Relaxed structures: Cmcm ZrSi2(001) on R-3m SrSn2As2(0001)

4 cells of ZrSi2(001) on 7 of SrSn2As2(0001), with [100] along [10-10]; the film is strained by −0.1% and −0.5% in the plane and +0.3% along its normal. The learned potential PET-MAD placed the film on the substrate, for up to three pairs of terminations. DFT then relaxed up to 6 Å on each side of the interface, with the rest of the substrate held and the rest of the film rigid, and the same atoms of each slab alone.

The interface (28 As, 56 Si, 28 Sn, 14 Sr and 28 Zr atoms), relaxed in r2SCAN+rVV10:
154
Lattice="0 7.3261 0 -14.8041 -3.6631 0 0 0 43.2" pbc="T T F"
Sn -10.575 -1.218 7.027
Sn -6.346 -1.218 7.027
Sn -12.69 2.445 7.027
Sn -8.461 2.445 7.027
Sn -4.231 2.445 7.027
Sn -0.001 2.445 7.027
Sn -2.116 6.108 7.027
As -12.689 0.005 8.414
As -8.46 0.005 8.414
As -4.23 0.004 8.414
As 0 0.004 8.414
As -10.575 3.668 8.414
As -6.345 3.668 8.414
As -2.115 3.668 8.414
Sr -12.69 -2.438 10.343
Sr -10.575 1.225 10.343
Sr -6.345 1.225 10.343
Sr -2.116 1.225 10.343
Sr -8.46 4.888 10.343
Sr -4.231 4.888 10.343
Sr -0.001 4.888 10.343
As -10.574 -1.221 12.316
As -6.345 -1.221 12.316
As -12.689 2.442 12.316
As -8.459 2.442 12.316
As -4.23 2.442 12.316
As 0 2.442 12.316
As -2.115 6.105 12.316
Sn -12.689 0 13.672
Sn -8.459 0 13.672
Sn -4.23 0 13.672
Sn 0 0 13.672
Sn -10.574 3.663 13.672
Sn -6.345 3.663 13.672
Sn -2.115 3.663 13.672
Sn -12.689 -2.442 15.911
Sn -10.574 1.221 15.911
Sn -6.345 1.221 15.911
Sn -2.115 1.221 15.911
Sn -8.459 4.884 15.911
Sn -4.23 4.884 15.911
Sn 0 4.884 15.911
As -10.574 -1.221 17.267
As -6.345 -1.221 17.267
As -12.689 2.442 17.267
As -8.459 2.442 17.267
As -4.23 2.442 17.267
As 0 2.442 17.267
As -2.115 6.105 17.267
Sr -12.672 -0.007 19.167
Sr -8.48 0.04 19.188
Sr -4.211 -0.048 19.223
Sr -14.755 3.637 19.183
Sr -2.091 3.624 19.308
Sr -10.56 3.703 19.251
Sr -6.359 3.662 19.327
As -10.587 1.275 21.014
As -6.336 1.15 21.104
As -2.01 1.128 21.115
As -12.749 -2.37 21.167
As -8.478 4.989 21.228
As -14.648 1.146 21.27
As -4.195 4.695 21.748
Sn -10.599 -1.063 22.318
Sn -12.563 2.52 22.356
Sn -1.882 6.117 22.384
Sn -6.481 -1.106 22.534
Sn -4.173 1.954 22.478
Sn -14.489 -1.101 23.183
Sn -8.308 2.637 23.337
Si -1.947 2.69 24.902
Si -9.358 0.762 24.98
Si -9.372 4.539 24.985
Zr -4.073 4.518 25.019
Si -1.93 6.399 24.963
Zr -11.484 -0.997 25.145
Zr -11.462 2.655 25.14
Si -13.563 -2.865 25.22
Si -6.172 -0.956 25.189
Si -13.556 0.804 25.2
Zr -4.071 0.894 25.207
Si -6.206 2.694 25.161
Zr -1.014 0.845 26.849
Si -6.254 4.49 26.834
Zr -1.008 4.502 26.819
Si -13.641 -1.002 26.892
Zr -8.411 -0.999 26.874
Si -10.692 0.832 26.922
Si -6.277 0.886 26.872
Si -13.645 2.658 26.883
Zr -8.425 2.667 26.932
Si -3.27 2.723 26.891
Si -10.709 4.484 26.923
Si -3.327 6.31 26.899
Si -13.66 -2.83 28.743
Si -6.253 -0.991 28.715
Si -13.658 0.827 28.739
Si -9.186 0.827 28.742
Zr -4.095 0.844 28.722
Zr -11.506 2.662 28.748
Si -6.254 2.675 28.749
Si -1.774 2.679 28.724
Si -9.184 4.506 28.741
Zr -4.1 4.508 28.739
Si -1.794 6.327 28.708
Zr -11.497 -0.999 28.75
Si -13.645 -0.994 30.577
Zr -8.386 -0.995 30.576
Si -10.717 0.837 30.576
Si -6.243 0.837 30.577
Zr -0.984 0.836 30.576
Si -13.645 2.669 30.577
Zr -8.386 2.668 30.576
Si -3.315 2.668 30.576
Si -10.717 4.5 30.576
Si -6.243 4.5 30.577
Zr -0.984 4.499 30.576
Si -3.315 6.332 30.576
Si -13.657 -2.83 32.373
Zr -11.515 -0.997 32.392
Si -6.255 -0.998 32.373
Si -13.657 0.833 32.373
Si -9.145 0.837 32.415
Zr -4.113 0.835 32.392
Zr -11.515 2.666 32.392
Si -6.255 2.665 32.373
Si -1.743 2.668 32.415
Si -9.145 4.5 32.415
Zr -4.113 4.498 32.392
Si -1.743 6.331 32.415
Si -10.668 0.836 34.233
Si -3.266 2.667 34.233
Si -10.668 4.499 34.233
Si -3.266 6.33 34.233
Si -13.642 -0.994 34.273
Zr -8.401 -0.996 34.306
Si -6.24 0.837 34.273
Zr -0.999 0.836 34.306
Si -13.642 2.669 34.273
Zr -8.401 2.667 34.306
Si -6.24 4.5 34.273
Zr -0.999 4.498 34.306
Si -13.57 -2.831 35.927
Si -6.168 -1 35.927
Si -13.57 0.832 35.927
Si -6.168 2.663 35.927
Zr -11.49 -0.998 35.991
Zr -4.088 0.833 35.991
Zr -11.49 2.665 35.991
Zr -4.088 4.496 35.991
Si -9.418 0.835 36.232
Si -2.015 2.667 36.232
Si -9.418 4.498 36.232
Si -2.015 6.33 36.232

The strained slab of Cmcm ZrSi2(001) alone (56 Si and 28 Zr atoms), relaxed in r2SCAN+rVV10:
84
Lattice="0 7.3261 0 -14.8041 -3.6631 0 0 0 25.6" pbc="T T F"
Si -9.392 0.804 7.173
Si -1.99 2.635 7.173
Si -9.392 4.467 7.173
Si -1.99 6.298 7.173
Si -13.561 -2.859 7.398
Zr -11.441 -1.026 7.358
Si -6.159 -1.027 7.398
Si -13.561 0.804 7.398
Zr -4.039 0.806 7.358
Zr -11.441 2.637 7.358
Si -6.159 2.636 7.398
Zr -4.039 4.469 7.358
Si -13.619 -1.029 9.063
Zr -8.406 -1.025 9.063
Si -10.692 0.807 9.135
Si -6.217 0.802 9.063
Zr -1.004 0.807 9.063
Si -13.619 2.634 9.063
Zr -8.406 2.638 9.063
Si -3.29 2.638 9.135
Si -10.692 4.47 9.135
Si -6.217 4.465 9.063
Zr -1.004 4.47 9.063
Si -3.29 6.301 9.135
Si -9.158 0.807 10.945
Si -1.756 2.638 10.945
Si -9.158 4.47 10.945
Si -1.756 6.301 10.945
Si -13.632 -2.855 10.958
Zr -11.475 -1.023 10.976
Si -6.23 -1.023 10.958
Si -13.632 0.808 10.958
Zr -4.073 0.808 10.976
Zr -11.475 2.64 10.976
Si -6.23 2.64 10.958
Zr -4.073 4.471 10.976
Si -13.617 -1.023 12.803
Zr -8.358 -1.024 12.802
Si -10.689 0.808 12.802
Si -6.215 0.809 12.803
Zr -0.956 0.807 12.802
Si -13.617 2.64 12.803
Zr -8.358 2.639 12.802
Si -3.287 2.639 12.802
Si -10.689 4.471 12.802
Si -6.215 4.472 12.803
Zr -0.956 4.47 12.802
Si -3.287 6.303 12.802
Si -13.628 -2.859 14.599
Zr -11.487 -1.026 14.618
Si -6.226 -1.027 14.599
Si -13.628 0.804 14.599
Si -9.117 0.808 14.642
Zr -4.085 0.806 14.618
Zr -11.487 2.637 14.618
Si -6.226 2.636 14.599
Si -1.715 2.639 14.642
Si -9.117 4.471 14.642
Zr -4.085 4.469 14.618
Si -1.715 6.302 14.642
Si -13.614 -1.023 16.5
Zr -8.373 -1.025 16.532
Si -10.64 0.807 16.46
Si -6.212 0.808 16.5
Zr -0.971 0.807 16.532
Si -13.614 2.64 16.5
Zr -8.373 2.638 16.532
Si -3.238 2.638 16.46
Si -10.64 4.47 16.46
Si -6.212 4.471 16.5
Zr -0.971 4.47 16.532
Si -3.238 6.301 16.46
Si -13.542 -2.86 18.153
Zr -11.462 -1.027 18.217
Si -6.14 -1.029 18.153
Si -13.542 0.803 18.153
Zr -4.06 0.804 18.217
Zr -11.462 2.636 18.217
Si -6.14 2.634 18.153
Zr -4.06 4.467 18.217
Si -9.389 0.806 18.458
Si -1.987 2.638 18.458
Si -9.389 4.469 18.458
Si -1.987 6.301 18.458
